Relaxed structures from a DFT study of 4H-SiC (P63mc) with Sb on 1.56% of the C sites (7.6×10²⁰ cm⁻³); periodic array of neutral dopants, site beside 4 Si (hexagonal), at the undoped r2SCAN lattice

They can include metastable forms, forms that only their symmetry keeps from distorting, and reference structures, such as a clean host or a free molecule. Many lattices were held, and may come from another functional.

A doped cell (63 C, 1 Sb and 64 Si atoms), relaxed in r2SCAN on the undoped crystal's lattice:
128
Lattice="0 0 10.0772 12.3113 0 0 -6.1556 10.6619 0" pbc="T T T"
Si 3.091 0.003 0.007
Si 6.143 0.003 0.007
Si -1.539 2.668 0.001
Si 1.548 2.676 0.007
Si 4.617 2.665 0.003
Si 7.686 2.676 0.007
Si -3.078 5.331 0.002
Si 0 5.331 0.002
Si 3.073 5.318 0.007
Si 6.16 5.318 0.007
Si -4.615 7.995 0.001
Si -1.539 7.996 0.002
Si 1.537 7.995 0.001
C 0.049 0.028 1.8
C 9.185 0.028 1.8
C 4.617 7.94 1.8
C 3.086 0.003 1.889
C 6.147 0.003 1.889
C -1.539 2.664 1.896
C 1.546 2.671 1.889
C 4.617 2.665 1.888
C 7.687 2.671 1.889
C -3.078 5.331 1.89
C 0 5.331 1.89
C 3.076 5.322 1.889
C 6.157 5.322 1.889
C -4.618 7.997 1.896
C -1.539 7.996 1.89
C 1.54 7.997 1.896
Si 4.617 9.773 2.1
Si 0.012 1.786 2.507
Si 3.082 1.78 2.521
Si 6.151 1.78 2.521
Si 9.221 1.786 2.507
Si -1.539 4.445 2.523
Si 1.538 4.443 2.521
Si 4.617 4.437 2.521
Si 7.696 4.443 2.521
Si -3.075 7.107 2.523
Si -0.002 7.107 2.523
Si 3.076 7.093 2.507
Si 6.157 7.093 2.507
Si -4.603 9.78 2.507
Si -1.539 9.772 2.521
Si 1.525 9.78 2.507
C 3.086 1.782 4.416
C 6.147 1.782 4.416
C 0.044 1.854 4.409
C 9.19 1.854 4.409
C -1.539 4.447 4.415
C 1.532 4.446 4.412
C 4.617 4.433 4.416
C 7.701 4.446 4.412
C 3.033 7.031 4.409
C 6.201 7.031 4.409
C -3.074 7.106 4.415
C -0.004 7.106 4.415
C -4.528 9.772 4.409
C -1.539 9.766 4.412
C 1.45 9.772 4.409
Sb 4.617 9.773 4.421
Si 3.128 0.004 5.042
Si 6.106 0.004 5.042
Si -1.539 2.68 5.041
Si 1.567 2.707 5.042
Si 4.617 2.665 5.044
Si 7.666 2.707 5.042
Si -3.074 5.333 5.043
Si -0.004 5.333 5.043
Si 3.056 5.286 5.042
Si 6.177 5.286 5.042
Si -4.604 7.989 5.041
Si -1.539 7.991 5.043
Si 1.526 7.989 5.041
Si 0.349 0.201 5.187
Si 8.885 0.201 5.187
Si 4.617 7.594 5.187
C 3.091 0.001 6.93
C 6.143 0.001 6.93
C -1.539 2.67 6.924
C 1.546 2.676 6.93
C 4.617 2.665 6.933
C 7.687 2.676 6.93
C -3.077 5.331 6.929
C 0 5.331 6.929
C 3.072 5.319 6.93
C 6.161 5.319 6.93
C -4.613 7.994 6.924
C -1.539 7.996 6.929
C 1.535 7.994 6.924
C 0.049 0.028 7.011
C 9.185 0.028 7.011
C 4.617 7.94 7.011
Si 1.587 0.916 7.594
Si 4.617 0.889 7.568
Si 7.647 0.916 7.594
Si 10.772 0.904 7.563
Si 0.005 3.558 7.561
Si 3.078 3.554 7.568
Si 6.155 3.554 7.568
Si 9.228 3.558 7.561
Si -1.539 6.219 7.557
Si 1.538 6.213 7.561
Si 4.617 6.164 7.594
Si 7.696 6.213 7.561
Si -3.071 8.887 7.561
Si -0.007 8.887 7.561
Si 3.064 8.877 7.563
Si 6.169 8.877 7.563
C 10.772 0.896 9.444
C 3.072 8.881 9.444
C 6.162 8.881 9.444
C 1.578 0.911 9.455
C 4.617 0.891 9.456
C 7.655 0.911 9.455
C 0.002 3.553 9.456
C 3.08 3.552 9.456
C 6.153 3.552 9.456
C 9.232 3.553 9.456
C -1.539 6.219 9.453
C 1.541 6.218 9.456
C 4.617 6.174 9.455
C 7.693 6.218 9.456
C -3.078 8.887 9.456
C 0 8.887 9.456
Si 0.037 0.021 10.014
Si 9.196 0.021 10.014
Si 4.617 7.954 10.014

A doped cell (63 C, 1 Sb and 64 Si atoms), relaxed in r2SCAN on the undoped crystal's lattice:
128
Lattice="0 0 10.0772 12.3113 0 0 -6.1556 10.6619 0" pbc="T T T"
Si 6.156 0.002 0
Si 4.618 2.666 0.007
Si 7.694 2.666 0.007
Si 0 5.338 0.003
Si 3.079 5.33 0
Si 6.156 5.33 0.007
Si 9.232 5.33 0
Si -1.532 7.993 0.003
Si 1.532 7.993 0.003
Sb 0 0 1.846
C 3.167 0.006 1.885
C 6.156 0.007 1.883
C 9.145 0.006 1.885
C 1.589 2.739 1.885
C 4.622 2.668 1.893
C 7.689 2.668 1.893
C 10.723 2.739 1.885
C 0 5.338 1.89
C 3.084 5.327 1.883
C 6.156 5.325 1.893
C 9.227 5.327 1.883
C 4.578 7.916 1.885
C 7.734 7.916 1.885
C -1.533 7.993 1.89
C 1.533 7.993 1.89
Si 3.092 1.785 2.528
Si 6.156 1.782 2.523
Si 9.22 1.785 2.528
Si 4.621 4.44 2.523
Si 7.69 4.44 2.523
Si -1.563 4.486 2.518
Si 1.563 4.486 2.518
Si -3.052 7.066 2.518
Si 0 7.108 2.516
Si 3.052 7.066 2.518
Si 6.156 7.092 2.528
Si -1.49 9.772 2.518
Si 1.49 9.772 2.518
Si 0 2.17 2.656
Si -4.276 9.577 2.656
Si 4.276 9.577 2.656
C 3.075 1.776 4.422
C 6.156 1.776 4.418
C 9.236 1.776 4.422
C 4.616 4.443 4.418
C 7.695 4.443 4.418
C -1.543 4.456 4.411
C 1.543 4.456 4.411
C -3.068 7.098 4.411
C 0 7.108 4.411
C 3.068 7.098 4.411
C 6.156 7.111 4.422
C -1.526 9.77 4.411
C 1.526 9.77 4.411
C 0 1.835 4.489
C -4.567 9.745 4.489
C 4.567 9.745 4.489
Si 0 0 5.021
Si 6.156 0.002 5.046
Si 4.62 2.667 5.042
Si 7.692 2.667 5.042
Si 0 5.337 5.039
Si 3.079 5.33 5.046
Si 6.156 5.327 5.042
Si 9.232 5.33 5.046
Si -1.534 7.993 5.039
Si 1.534 7.993 5.039
Si 3.114 0.001 5.063
Si 9.198 0.001 5.063
Si -1.557 2.696 5.063
Si 1.557 2.696 5.063
Si -4.6 7.965 5.063
Si 4.6 7.965 5.063
C 0 0 6.926
C 6.156 0 6.931
C -1.551 2.691 6.926
C 1.551 2.691 6.926
C 4.619 2.667 6.93
C 7.692 2.667 6.93
C -3.078 5.331 6.931
C 0 5.333 6.927
C 3.078 5.331 6.931
C 6.156 5.328 6.93
C -4.601 7.973 6.926
C -1.537 7.995 6.927
C 1.537 7.995 6.927
C 4.601 7.973 6.926
C -3.05 10.66 6.926
C 3.05 10.66 6.926
Si 1.584 0.915 7.497
Si 10.727 0.915 7.497
Si 6.156 8.833 7.497
Si 4.629 0.894 7.566
Si 7.682 0.894 7.566
Si 0 3.561 7.558
Si 3.089 3.562 7.566
Si 6.156 3.554 7.564
Si 9.223 3.562 7.566
Si -1.54 6.219 7.56
Si 1.54 6.219 7.56
Si 4.615 6.206 7.566
Si 7.696 6.206 7.566
Si -3.072 8.881 7.558
Si 0 8.886 7.56
Si 3.072 8.881 7.558
C 1.591 0.918 9.366
C 10.721 0.918 9.366
C 6.156 8.825 9.366
C 4.624 0.892 9.454
C 7.687 0.892 9.454
C 0 3.557 9.454
C 3.085 3.559 9.454
C 6.156 3.554 9.457
C 9.227 3.559 9.454
C -1.54 6.219 9.454
C 1.54 6.219 9.454
C 4.616 6.211 9.454
C 7.695 6.211 9.454
C -3.075 8.884 9.454
C 0 8.887 9.454
C 3.075 8.884 9.454
Si 0 0 9.607
Si 3.093 0 10.067
Si 9.218 0 10.067
Si -1.546 2.679 10.067
Si 1.546 2.679 10.067
Si -4.609 7.983 10.067
Si 4.609 7.983 10.067
